Relaxed structures from a DFT study of NiCp2 adsorbed on β-Si3N4(0001) with 6.0 NH2 and 6.0 NH per nm²

They can include metastable forms and reference structures, such as a clean host or a free molecule. Learned potentials proposed many of the starting structures, and made any amorphous part.

A slab (C10H55N69NiSi45, net moment 2 μB), relaxed in r2SCAN+rVV10 with the first 60 atoms held:
180
Lattice="13.1581 0 0 -6.5791 11.3953 0 0 0 30" pbc="T T F"
H 10.907 0.976 5
H 6.859 1.361 5
H 1.971 1.461 5
H 4.328 4.775 5
H 0.28 5.159 5
H 8.55 5.26 5
H -2.251 8.573 5
H 6.859 8.957 5
H 1.971 9.058 5
H 4.546 1.866 5.36
H -0.657 2.727 5.36
H 9.268 3.005 5.359
H -2.033 5.664 5.36
H 5.922 6.525 5.36
H 2.689 6.803 5.359
H 4.546 9.463 5.36
H -0.657 10.323 5.36
H -3.89 10.602 5.359
N 8.772 0 6.197
Si 10.487 0.212 6.197
Si 7.731 1.379 6.197
Si 1.52 2.207 6.197
N -0.203 2.392 6.197
N 4.609 2.426 6.197
N 8.752 2.779 6.197
N 2.193 3.798 6.197
Si 3.908 4.011 6.197
Si 1.152 5.177 6.197
Si 8.099 6.006 6.197
N -1.97 6.225 6.197
N 6.376 6.191 6.197
N 2.173 6.577 6.197
N -4.386 7.597 6.197
Si -2.672 7.809 6.197
Si 7.731 8.975 6.197
Si 1.52 9.804 6.197
N -0.203 9.989 6.197
N 4.609 10.023 6.197
N -4.406 10.375 6.197
N 4.386 0 7.649
N 10.985 1.02 7.649
N 1.97 1.372 7.649
N 6.782 1.406 7.649
Si 5.059 1.591 7.649
Si -1.152 2.42 7.649
Si 9.251 3.586 7.649
N -2.193 3.799 7.649
N 4.406 4.818 7.649
N 0.203 5.205 7.649
N 8.549 5.171 7.649
Si -1.52 5.389 7.649
Si 5.427 6.218 7.649
Si 2.672 7.384 7.649
N 4.386 7.597 7.649
N -2.173 8.617 7.649
N 1.97 8.969 7.649
N 6.782 9.003 7.649
Si 5.059 9.188 7.649
Si -1.152 10.017 7.649
Si -3.908 11.183 7.649
N 8.771 0 9.131
Si 10.492 0.2 9.102
Si 7.737 1.39 9.103
Si 1.506 2.208 9.102
N -0.219 2.391 9.095
N 4.617 2.413 9.095
N 8.76 2.792 9.095
N 2.193 3.798 9.131
Si 3.914 3.998 9.101
Si 1.159 5.189 9.102
Si 8.085 6.006 9.102
N -1.962 6.212 9.095
N 6.36 6.191 9.095
N 2.181 6.591 9.095
N -4.386 7.597 9.132
Si -2.665 7.798 9.102
Si 7.738 8.987 9.102
Si 1.506 9.805 9.102
N -0.219 9.989 9.095
N 4.617 10.009 9.095
N -4.399 10.389 9.095
N 4.386 0 10.649
N 10.989 1.003 10.556
N 1.951 1.376 10.557
N 6.795 1.422 10.558
Si 5.075 1.587 10.557
Si -1.164 2.408 10.556
Si 9.247 3.601 10.556
N -2.193 3.799 10.649
N 4.412 4.801 10.553
N 0.215 5.216 10.556
N 8.533 5.174 10.556
Si -1.504 5.386 10.556
Si 5.416 6.207 10.556
Si 2.665 7.401 10.558
N -2.168 8.601 10.556
N 1.951 8.974 10.557
N 6.795 9.017 10.557
Si 5.074 9.185 10.558
Si -1.163 10.006 10.557
Si -3.912 11.199 10.556
N 4.385 7.597 10.655
N -0.16 2.416 11.939
N 4.558 2.453 11.937
N 8.756 2.725 11.94
N 6.427 6.223 11.936
N -2.013 6.253 11.938
N 2.169 6.523 11.938
N -0.158 10.018 11.939
N 4.565 10.051 11.941
N -4.405 10.325 11.94
Si 10.476 0.228 12.02
Si 7.722 1.364 12.023
Si 1.534 2.207 12.02
Si 3.891 4.024 12.013
Si 1.141 5.16 12.02
Si 8.123 6.008 12.018
Si -2.678 7.825 12.02
Si 7.726 8.961 12.017
Si 1.536 9.807 12.023
N 8.771 0.002 12.183
N 2.188 3.796 12.183
N -4.384 7.599 12.184
H 4.145 1.82 12.622
H 9.518 2.67 12.616
H -0.502 3.093 12.62
H -2.424 5.621 12.624
H 2.932 6.465 12.613
H 6.103 6.922 12.604
H 4.134 9.419 12.617
H -3.647 10.278 12.621
H -0.499 10.692 12.624
N 10.914 1.13 13.429
N 6.721 1.3 13.43
N 2.096 1.379 13.431
N 4.333 4.947 13.398
N 0.143 5.086 13.43
N 8.687 5.176 13.424
N -2.24 8.726 13.429
N 6.723 8.885 13.426
N 2.106 8.975 13.42
H 8.411 4.213 13.55
H 5.305 5.197 13.5
H 1.784 0.428 13.566
H 11.894 1.331 13.566
H 6.054 2.047 13.563
H -0.514 5.835 13.59
H 1.814 8.021 13.569
H -1.261 8.93 13.567
H 6.059 9.634 13.568
H 10.478 0.809 14.282
H 7.21 1.086 14.288
H 2.024 1.917 14.283
H 3.933 4.663 14.28
H 0.62 4.815 14.278
H 8.635 5.702 14.285
H -2.676 8.407 14.283
H 7.22 8.661 14.277
H 2.122 9.499 14.283
H 4.679 7.523 14.553
H 6.602 4.451 15.187
H 2.471 6.268 15.426
C 4.324 7.501 15.571
C 3.158 6.836 16.037
H 4.406 3.225 16.137
C 6.258 4.47 16.21
C 5.094 3.828 16.711
C 4.941 8.127 16.687
H 5.855 8.701 16.666
Ni 4.893 5.981 17.009
H 7.78 5.746 17.231
C 6.881 5.151 17.29
C 3.054 7.052 17.439
C 4.158 7.85 17.841
C 4.998 4.112 18.101
H 2.285 6.662 18.087
C 6.103 4.929 18.459
H 4.216 3.776 18.764
H 4.377 8.167 18.849
H 6.305 5.327 19.441

A slab (C10H55N69NiSi45, net moment 2 μB), relaxed in r2SCAN+rVV10 with the first 60 atoms held:
180
Lattice="13.1581 0 0 -6.5791 11.3953 0 0 0 30" pbc="T T F"
H 10.907 0.976 5
H 6.859 1.361 5
H 1.971 1.461 5
H 4.328 4.775 5
H 0.28 5.159 5
H 8.55 5.26 5
H -2.251 8.573 5
H 6.859 8.957 5
H 1.971 9.058 5
H 4.546 1.866 5.36
H -0.657 2.727 5.36
H 9.268 3.005 5.359
H -2.033 5.664 5.36
H 5.922 6.525 5.36
H 2.689 6.803 5.359
H 4.546 9.463 5.36
H -0.657 10.323 5.36
H -3.89 10.602 5.359
N 8.772 0 6.197
Si 10.487 0.212 6.197
Si 7.731 1.379 6.197
Si 1.52 2.207 6.197
N -0.203 2.392 6.197
N 4.609 2.426 6.197
N 8.752 2.779 6.197
N 2.193 3.798 6.197
Si 3.908 4.011 6.197
Si 1.152 5.177 6.197
Si 8.099 6.006 6.197
N -1.97 6.225 6.197
N 6.376 6.191 6.197
N 2.173 6.577 6.197
N -4.386 7.597 6.197
Si -2.672 7.809 6.197
Si 7.731 8.975 6.197
Si 1.52 9.804 6.197
N -0.203 9.989 6.197
N 4.609 10.023 6.197
N -4.406 10.375 6.197
N 4.386 0 7.649
N 10.985 1.02 7.649
N 1.97 1.372 7.649
N 6.782 1.406 7.649
Si 5.059 1.591 7.649
Si -1.152 2.42 7.649
Si 9.251 3.586 7.649
N -2.193 3.799 7.649
N 4.406 4.818 7.649
N 0.203 5.205 7.649
N 8.549 5.171 7.649
Si -1.52 5.389 7.649
Si 5.427 6.218 7.649
Si 2.672 7.384 7.649
N 4.386 7.597 7.649
N -2.173 8.617 7.649
N 1.97 8.969 7.649
N 6.782 9.003 7.649
Si 5.059 9.188 7.649
Si -1.152 10.017 7.649
Si -3.908 11.183 7.649
N 8.772 0 9.133
Si 10.493 0.2 9.102
Si 7.738 1.391 9.101
Si 1.506 2.207 9.102
N -0.219 2.391 9.095
N 4.616 2.413 9.093
N 8.761 2.792 9.094
N 2.193 3.798 9.132
Si 3.913 3.999 9.103
Si 1.159 5.189 9.102
Si 8.084 6.006 9.102
N -1.962 6.212 9.094
N 6.36 6.19 9.095
N 2.181 6.591 9.095
N -4.386 7.597 9.132
Si -2.665 7.797 9.102
Si 7.738 8.987 9.103
Si 1.506 9.804 9.104
N -0.219 9.988 9.095
N 4.617 10.01 9.095
N -4.398 10.389 9.095
N 4.386 0 10.648
N 10.99 1.001 10.558
N 1.949 1.374 10.558
N 6.795 1.424 10.554
Si 5.075 1.587 10.553
Si -1.165 2.408 10.556
Si 9.248 3.602 10.554
N -2.192 3.799 10.645
N 4.411 4.8 10.557
N 0.216 5.22 10.557
N 8.53 5.174 10.557
Si -1.504 5.385 10.555
Si 5.415 6.207 10.556
Si 2.667 7.4 10.558
N 4.386 7.597 10.648
N -2.168 8.598 10.557
N 1.95 8.973 10.559
N 6.795 9.019 10.558
Si 5.075 9.184 10.557
Si -1.163 10.004 10.556
Si -3.912 11.198 10.557
N -0.162 2.422 11.94
N 4.545 2.448 11.932
N 8.762 2.723 11.936
N -2.02 6.247 11.937
N 6.421 6.221 11.938
N 2.177 6.521 11.938
N -0.159 10.022 11.94
N 4.56 10.047 11.94
N -4.4 10.32 11.94
Si 10.476 0.225 12.021
Si 7.727 1.365 12.015
Si 1.532 2.21 12.018
Si 3.893 4.027 12.021
Si 1.143 5.162 12.021
Si 8.114 6.006 12.02
Si -2.684 7.82 12.018
Si 7.724 8.96 12.022
Si 1.537 9.805 12.025
N 8.771 0 12.188
N 2.189 3.798 12.183
N 8.771 7.596 12.186
H 4.109 1.81 12.597
H 9.521 2.673 12.615
H -0.498 3.105 12.618
H -2.434 5.614 12.62
H 2.931 6.475 12.623
H 6.081 6.898 12.62
H 4.139 9.415 12.62
H -3.644 10.276 12.623
H -0.495 10.718 12.605
N 10.918 1.127 13.429
N 6.702 1.319 13.399
N 2.086 1.376 13.432
N 4.341 4.92 13.429
N 0.142 5.092 13.429
N 8.672 5.17 13.427
N -2.227 8.713 13.429
N 6.723 8.891 13.428
N 2.095 8.97 13.43
H 1.771 0.422 13.547
H 6.017 2.059 13.468
H 8.373 4.213 13.546
H 5.321 5.137 13.544
H 1.792 8.014 13.55
H -1.234 8.877 13.535
H 11.899 1.337 13.554
H -0.523 5.841 13.564
H 6.047 9.63 13.561
H 10.504 0.784 14.284
H 7.151 1.152 14.288
H 1.963 1.907 14.285
H 3.942 4.575 14.292
H 0.644 4.889 14.283
H 8.594 5.695 14.287
H -2.626 8.35 14.285
H 7.21 8.671 14.285
H 2.004 9.488 14.294
H -0.431 10.387 14.938
H 4.243 1.88 14.958
H 6.466 3.231 15.681
H 8.361 0.166 15.933
C 4.541 2.133 15.964
C -0.176 10.479 15.983
C 5.72 2.829 16.35
C 0.982 11.116 16.507
H -1.928 9.556 17.008
Ni 5.792 0.813 17.136
C 3.846 1.765 17.148
C -0.972 10.052 17.078
H 2.925 1.203 17.191
C 5.753 2.886 17.77
C 0.899 11.084 17.926
C 4.594 2.228 18.263
C -0.308 10.426 18.278
H 6.53 3.336 18.369
H 8.2 0.103 18.613
H 4.338 2.089 19.302
H -0.667 10.254 19.281

A slab (C10H55N69NiSi45, net moment 2 μB), relaxed in r2SCAN+rVV10 with the first 60 atoms held:
180
Lattice="13.1581 0 0 -6.5791 11.3953 0 0 0 30" pbc="T T F"
H 10.907 0.976 5
H 6.859 1.361 5
H 1.971 1.461 5
H 4.328 4.775 5
H 0.28 5.159 5
H 8.55 5.26 5
H -2.251 8.573 5
H 6.859 8.957 5
H 1.971 9.058 5
H 4.546 1.866 5.36
H -0.657 2.727 5.36
H 9.268 3.005 5.359
H -2.033 5.664 5.36
H 5.922 6.525 5.36
H 2.689 6.803 5.359
H 4.546 9.463 5.36
H -0.657 10.323 5.36
H -3.89 10.602 5.359
N 8.772 0 6.197
Si 10.487 0.212 6.197
Si 7.731 1.379 6.197
Si 1.52 2.207 6.197
N -0.203 2.392 6.197
N 4.609 2.426 6.197
N 8.752 2.779 6.197
N 2.193 3.798 6.197
Si 3.908 4.011 6.197
Si 1.152 5.177 6.197
Si 8.099 6.006 6.197
N -1.97 6.225 6.197
N 6.376 6.191 6.197
N 2.173 6.577 6.197
N -4.386 7.597 6.197
Si -2.672 7.809 6.197
Si 7.731 8.975 6.197
Si 1.52 9.804 6.197
N -0.203 9.989 6.197
N 4.609 10.023 6.197
N -4.406 10.375 6.197
N 4.386 0 7.649
N 10.985 1.02 7.649
N 1.97 1.372 7.649
N 6.782 1.406 7.649
Si 5.059 1.591 7.649
Si -1.152 2.42 7.649
Si 9.251 3.586 7.649
N -2.193 3.799 7.649
N 4.406 4.818 7.649
N 0.203 5.205 7.649
N 8.549 5.171 7.649
Si -1.52 5.389 7.649
Si 5.427 6.218 7.649
Si 2.672 7.384 7.649
N 4.386 7.597 7.649
N -2.173 8.617 7.649
N 1.97 8.969 7.649
N 6.782 9.003 7.649
Si 5.059 9.188 7.649
Si -1.152 10.017 7.649
Si -3.908 11.183 7.649
N 8.772 0 9.133
Si 10.493 0.2 9.102
Si 7.737 1.391 9.103
Si 1.506 2.207 9.104
N -0.219 2.392 9.094
N 4.616 2.413 9.095
N 8.759 2.792 9.095
N 2.193 3.798 9.136
Si 3.915 3.999 9.104
Si 1.159 5.189 9.104
Si 8.085 6.007 9.102
N -1.961 6.212 9.095
N 6.36 6.19 9.094
N 2.181 6.591 9.096
N -4.386 7.598 9.133
Si -2.665 7.797 9.102
Si 7.737 8.988 9.102
Si 1.506 9.804 9.103
N -0.218 9.989 9.095
N 4.617 10.01 9.095
N -4.399 10.39 9.094
N 4.387 0 10.647
N 10.992 1.002 10.556
N 1.951 1.376 10.561
N 6.794 1.422 10.558
Si 5.073 1.587 10.558
Si -1.164 2.41 10.555
Si 9.246 3.602 10.556
N -2.193 3.799 10.647
N 4.414 4.799 10.559
N 0.217 5.221 10.56
N 8.532 5.175 10.556
Si -1.503 5.386 10.556
Si 5.416 6.208 10.555
Si 2.666 7.399 10.558
N 4.385 7.597 10.648
N -2.166 8.6 10.556
N 1.949 8.972 10.558
N 6.795 9.021 10.557
Si 5.074 9.184 10.556
Si -1.162 10.006 10.556
Si -3.91 11.198 10.555
N -0.156 2.436 11.934
N 4.552 2.447 11.939
N 8.755 2.725 11.938
N 6.43 6.237 11.929
N -2.023 6.251 11.935
N 2.178 6.522 11.943
N -0.159 10.018 11.94
N 4.557 10.047 11.938
N -4.395 10.316 11.936
Si 10.473 0.226 12.017
Si 7.722 1.365 12.021
Si 1.537 2.209 12.025
Si 3.903 4.027 12.028
Si 1.143 5.163 12.026
Si 8.121 6.011 12.017
Si -2.68 7.826 12.019
Si 7.725 8.96 12.019
Si 1.535 9.806 12.021
N 8.769 0.001 12.184
N 2.194 3.8 12.207
N -4.383 7.6 12.187
H 4.147 1.816 12.63
H 9.513 2.676 12.619
H -0.489 3.134 12.6
H -2.445 5.619 12.615
H 2.938 6.472 12.621
H 6.095 6.923 12.605
H 4.135 9.414 12.616
H -3.632 10.261 12.611
H -0.498 10.697 12.62
N 10.927 1.135 13.411
N 2.064 1.349 13.431
N 6.721 1.298 13.43
N 4.39 4.943 13.405
N 0.12 5.102 13.418
H 5.371 5.181 13.448
N 8.677 5.174 13.426
N -2.237 8.726 13.427
N 6.722 8.897 13.425
N 2.099 8.975 13.428
H 1.78 0.378 13.469
H 11.91 1.349 13.507
H -0.555 5.845 13.53
H 6.059 2.049 13.564
H 8.362 4.222 13.551
H 1.796 8.021 13.563
H -1.258 8.934 13.559
H 6.042 9.632 13.55
H 10.527 0.833 14.288
H 7.222 1.094 14.284
H 1.853 1.815 14.303
H 4.051 4.631 14.304
H 0.562 4.862 14.294
H 8.59 5.705 14.282
H -2.669 8.404 14.282
H 7.206 8.681 14.285
H 2.048 9.509 14.283
H 2.307 3.821 14.791
H -1.269 3.158 15.076
H -0.174 0.767 15.682
C 2.374 3.831 15.87
C -1.078 2.776 16.068
H 3.281 1.841 16.322
C -0.503 1.515 16.39
H 1.502 5.816 16.416
C 2.885 2.78 16.681
C 1.944 4.881 16.728
Ni 0.788 3.092 17.128
C -1.339 3.459 17.287
H -1.76 4.449 17.377
C -0.41 1.421 17.805
C 2.762 3.178 18.038
C 2.182 4.474 18.068
H -0.001 0.591 18.361
C -0.927 2.623 18.36
H 3.045 2.591 18.899
H 1.948 5.043 18.954
H -0.979 2.862 19.411

A slab (C10H55N69NiSi45, net moment 2 μB), relaxed in r2SCAN+rVV10 with the first 60 atoms held:
180
Lattice="13.1581 0 0 -6.5791 11.3953 0 0 0 30" pbc="T T F"
H 10.907 0.976 5
H 6.859 1.361 5
H 1.971 1.461 5
H 4.328 4.775 5
H 0.28 5.159 5
H 8.55 5.26 5
H -2.251 8.573 5
H 6.859 8.957 5
H 1.971 9.058 5
H 4.546 1.866 5.36
H -0.657 2.727 5.36
H 9.268 3.005 5.359
H -2.033 5.664 5.36
H 5.922 6.525 5.36
H 2.689 6.803 5.359
H 4.546 9.463 5.36
H -0.657 10.323 5.36
H -3.89 10.602 5.359
N 8.772 0 6.197
Si 10.487 0.212 6.197
Si 7.731 1.379 6.197
Si 1.52 2.207 6.197
N -0.203 2.392 6.197
N 4.609 2.426 6.197
N 8.752 2.779 6.197
N 2.193 3.798 6.197
Si 3.908 4.011 6.197
Si 1.152 5.177 6.197
Si 8.099 6.006 6.197
N -1.97 6.225 6.197
N 6.376 6.191 6.197
N 2.173 6.577 6.197
N -4.386 7.597 6.197
Si -2.672 7.809 6.197
Si 7.731 8.975 6.197
Si 1.52 9.804 6.197
N -0.203 9.989 6.197
N 4.609 10.023 6.197
N -4.406 10.375 6.197
N 4.386 0 7.649
N 10.985 1.02 7.649
N 1.97 1.372 7.649
N 6.782 1.406 7.649
Si 5.059 1.591 7.649
Si -1.152 2.42 7.649
Si 9.251 3.586 7.649
N -2.193 3.799 7.649
N 4.406 4.818 7.649
N 0.203 5.205 7.649
N 8.549 5.171 7.649
Si -1.52 5.389 7.649
Si 5.427 6.218 7.649
Si 2.672 7.384 7.649
N 4.386 7.597 7.649
N -2.173 8.617 7.649
N 1.97 8.969 7.649
N 6.782 9.003 7.649
Si 5.059 9.188 7.649
Si -1.152 10.017 7.649
Si -3.908 11.183 7.649
N 8.772 0.001 9.131
Si 10.493 0.201 9.103
Si 7.738 1.391 9.103
Si 1.505 2.208 9.1
N -0.22 2.393 9.095
N 4.618 2.413 9.095
N 8.76 2.792 9.095
N 2.192 3.798 9.131
Si 3.914 3.998 9.102
Si 1.159 5.189 9.102
Si 8.085 6.006 9.103
N -1.962 6.212 9.095
N 6.36 6.19 9.095
N 2.18 6.591 9.095
N -4.386 7.597 9.132
Si -2.665 7.797 9.102
Si 7.738 8.987 9.102
Si 1.506 9.805 9.102
N -0.219 9.989 9.095
N 4.617 10.01 9.095
N -4.398 10.388 9.094
N 10.992 1.002 10.558
N 1.951 1.376 10.551
N 6.796 1.42 10.557
Si 5.077 1.589 10.558
Si -1.163 2.408 10.557
Si 9.246 3.601 10.558
N -2.193 3.799 10.65
N 4.41 4.802 10.555
N 0.215 5.219 10.557
N 8.532 5.174 10.557
Si -1.504 5.385 10.557
Si 5.416 6.207 10.556
Si 2.667 7.401 10.556
N 4.386 7.596 10.649
N -2.168 8.599 10.557
N 1.953 8.974 10.556
N 6.793 9.015 10.556
Si 5.073 9.184 10.556
Si -1.162 10.006 10.558
Si -3.912 11.199 10.555
N 4.386 0.001 10.653
N -0.155 2.424 11.937
N 4.565 2.457 11.938
N 8.753 2.725 11.94
N 6.421 6.214 11.938
N -2.015 6.25 11.941
N 2.172 6.527 11.939
N -0.157 10.014 11.941
N 4.56 10.047 11.94
N -4.402 10.313 11.935
Si 10.478 0.227 12.023
Si 7.724 1.362 12.023
Si 1.54 2.214 12.011
Si 3.898 4.029 12.019
Si 1.144 5.164 12.019
Si 8.116 6.004 12.021
Si -2.682 7.822 12.018
Si 7.721 8.954 12.018
Si 1.538 9.806 12.02
N 8.773 0 12.183
N 2.194 3.803 12.182
N 8.772 7.594 12.185
H 4.132 1.824 12.611
H 9.508 2.682 12.624
H -0.495 3.099 12.621
H -2.436 5.617 12.621
H 2.929 6.485 12.62
H 6.08 6.886 12.624
H 4.13 9.414 12.615
H -3.636 10.25 12.605
H -0.49 10.701 12.617
N 10.924 1.127 13.429
N 6.718 1.283 13.422
N 2.12 1.367 13.391
N 4.333 4.93 13.429
N 0.147 5.091 13.431
N 8.678 5.174 13.429
N -2.245 8.729 13.428
N 6.719 8.883 13.424
N 2.101 8.975 13.428
H 1.844 0.402 13.495
H 6.02 9.601 13.545
H 11.903 1.335 13.558
H 6.039 2.015 13.569
H 8.366 4.223 13.568
H 5.31 5.125 13.59
H -0.523 5.835 13.565
H 1.785 8.026 13.567
H -1.263 8.928 13.563
H 10.5 0.809 14.29
H 7.174 1.021 14.285
H 2.079 1.854 14.274
H 3.857 4.658 14.277
H 0.652 4.893 14.284
H 8.618 5.711 14.283
H -2.674 8.395 14.28
H 7.201 8.673 14.286
H 2.043 9.514 14.282
H -2.487 11.163 14.7
H -6.143 11.106 15.165
H 4.126 2.365 15.38
C 4.198 0.159 15.701
H 0.441 2.301 15.884
C 4.213 1.533 16.064
C 0.572 0.09 16.167
C 0.585 1.46 16.546
C -2.236 10.791 16.889
Ni 2.521 0.57 17.024
H -2.225 9.713 16.953
C -5.797 10.706 17.335
H 7.418 9.629 17.378
C 4.368 1.618 17.475
C 0.804 1.526 17.949
C 4.448 0.295 17.986
H 4.401 2.525 18.058
C 0.925 0.197 18.437
H 0.878 2.427 18.537
H 4.546 0.021 19.025
H -5.466 11.308 19.461

A slab (C10H55N69NiSi45, net moment 2 μB), relaxed in r2SCAN+rVV10 with the first 60 atoms held:
180
Lattice="13.1581 0 0 -6.5791 11.3953 0 0 0 30" pbc="T T F"
H 10.91 0.98 5
H 6.86 1.36 5
H 1.97 1.46 5
H 4.33 4.78 5
H 0.28 5.16 5
H 8.55 5.26 5
H -2.25 8.57 5
H 6.86 8.96 5
H 1.97 9.06 5
H 4.55 1.87 5.36
H -0.66 2.73 5.36
H 9.27 3 5.36
H -2.03 5.66 5.36
H 5.92 6.52 5.36
H 2.69 6.8 5.36
H 4.55 9.46 5.36
H -0.66 10.32 5.36
H -3.89 10.6 5.36
N 8.77 0 6.2
Si 10.49 0.21 6.2
Si 7.73 1.38 6.2
Si 1.52 2.21 6.2
N -0.2 2.39 6.2
N 4.61 2.43 6.2
N 8.75 2.78 6.2
N 2.19 3.8 6.2
Si 3.91 4.01 6.2
Si 1.15 5.18 6.2
Si 8.1 6.01 6.2
N -1.97 6.22 6.2
N 6.38 6.19 6.2
N 2.17 6.58 6.2
N 8.768 7.6 6.2
Si -2.67 7.81 6.2
Si 7.73 8.98 6.2
Si 1.52 9.8 6.2
N -0.2 9.99 6.2
N 4.61 10.02 6.2
N -4.41 10.38 6.2
N 4.39 0 7.65
N 10.98 1.02 7.65
N 1.97 1.37 7.65
N 6.78 1.41 7.65
Si 5.06 1.59 7.65
Si -1.15 2.42 7.65
Si 9.25 3.59 7.65
N -2.19 3.8 7.65
N 4.41 4.82 7.65
N 0.2 5.2 7.65
N 8.55 5.17 7.65
Si -1.52 5.39 7.65
Si 5.43 6.22 7.65
Si 2.67 7.38 7.65
N 4.39 7.6 7.65
N -2.17 8.62 7.65
N 1.97 8.97 7.65
N 6.78 9 7.65
Si 5.06 9.19 7.65
Si -1.15 10.02 7.65
Si -3.91 11.18 7.65
N 8.771 0.002 9.133
Si 10.492 0.202 9.105
Si 7.738 1.393 9.103
Si 1.506 2.207 9.101
N -0.219 2.391 9.096
N 4.617 2.413 9.096
N 8.76 2.794 9.096
N 2.193 3.798 9.131
Si 3.915 3.999 9.103
Si 1.158 5.186 9.103
Si 8.087 6.006 9.104
N -1.961 6.213 9.096
N 6.362 6.191 9.097
N 2.179 6.589 9.096
N -4.385 7.597 9.133
Si -2.664 7.799 9.103
Si 7.737 8.985 9.103
Si 1.507 9.806 9.103
N -0.219 9.99 9.097
N 4.617 10.012 9.096
N -4.398 10.387 9.095
N 10.991 1.002 10.56
N 1.952 1.375 10.552
N 6.796 1.421 10.558
Si 5.077 1.589 10.558
Si -1.163 2.408 10.559
Si 9.247 3.601 10.559
N 4.411 4.803 10.556
N 0.215 5.218 10.558
N 8.534 5.175 10.559
Si -1.504 5.386 10.558
Si 5.417 6.207 10.557
Si 2.666 7.401 10.557
N 4.385 7.596 10.65
N -2.167 8.601 10.559
N 1.953 8.974 10.557
N 6.793 9.015 10.557
Si 5.073 9.184 10.557
Si -1.161 10.007 10.559
Si -3.911 11.198 10.556
N 4.387 0.001 10.654
N -2.192 3.799 10.651
N -0.154 2.422 11.938
N 4.566 2.457 11.94
N 8.753 2.725 11.941
N 6.422 6.214 11.94
N -2.014 6.251 11.943
N 2.172 6.526 11.939
N -0.157 10.015 11.942
N 4.561 10.047 11.941
N -4.402 10.313 11.935
Si 10.478 0.227 12.024
Si 7.724 1.362 12.024
Si 1.541 2.213 12.012
Si 3.899 4.029 12.02
Si 1.144 5.163 12.02
Si 8.116 6.004 12.023
Si -2.682 7.823 12.02
Si 7.722 8.954 12.019
Si 1.539 9.806 12.021
N 8.774 -0.001 12.185
N 2.195 3.802 12.183
N -4.385 7.594 12.187
H 4.132 1.824 12.611
H 9.508 2.683 12.626
H -0.493 3.097 12.623
H -2.435 5.618 12.622
H 2.929 6.485 12.62
H 6.079 6.885 12.626
H 4.133 9.415 12.617
H -3.637 10.252 12.606
H -0.489 10.703 12.619
N 10.923 1.127 13.431
N 6.718 1.283 13.423
N 2.125 1.364 13.39
N 4.332 4.931 13.43
N 0.147 5.091 13.433
N 8.678 5.174 13.431
N -2.244 8.73 13.43
N 6.721 8.886 13.427
N 2.101 8.975 13.429
H 1.845 0.401 13.498
H 6.025 9.607 13.55
H 11.903 1.333 13.562
H 6.04 2.016 13.567
H 8.366 4.223 13.569
H 5.309 5.125 13.593
H -0.523 5.835 13.565
H 1.784 8.026 13.567
H -1.262 8.929 13.561
H 10.496 0.811 14.291
H 7.175 1.025 14.286
H 2.099 1.853 14.273
H 3.854 4.662 14.277
H 0.654 4.895 14.285
H 8.619 5.711 14.285
H -2.669 8.391 14.283
H 7.203 8.671 14.288
H 2.042 9.513 14.283
H -2.47 11.164 14.743
H -6.113 11.12 15.225
H 4.168 2.386 15.334
C 4.222 0.192 15.73
H 0.476 2.346 15.822
C 4.249 1.578 16.046
C 0.602 0.15 16.208
C 0.618 1.536 16.522
C -2.216 10.864 16.944
Ni 2.552 0.662 17.042
H -2.215 9.789 17.045
C -5.771 10.822 17.413
C 4.407 1.709 17.453
H 7.441 9.748 17.506
C 0.837 1.668 17.92
C 4.477 0.404 18.009
H 4.449 2.636 18.004
C 0.954 0.364 18.471
H 0.914 2.596 18.465
H 4.574 0.166 19.057
H 1.139 0.128 19.507
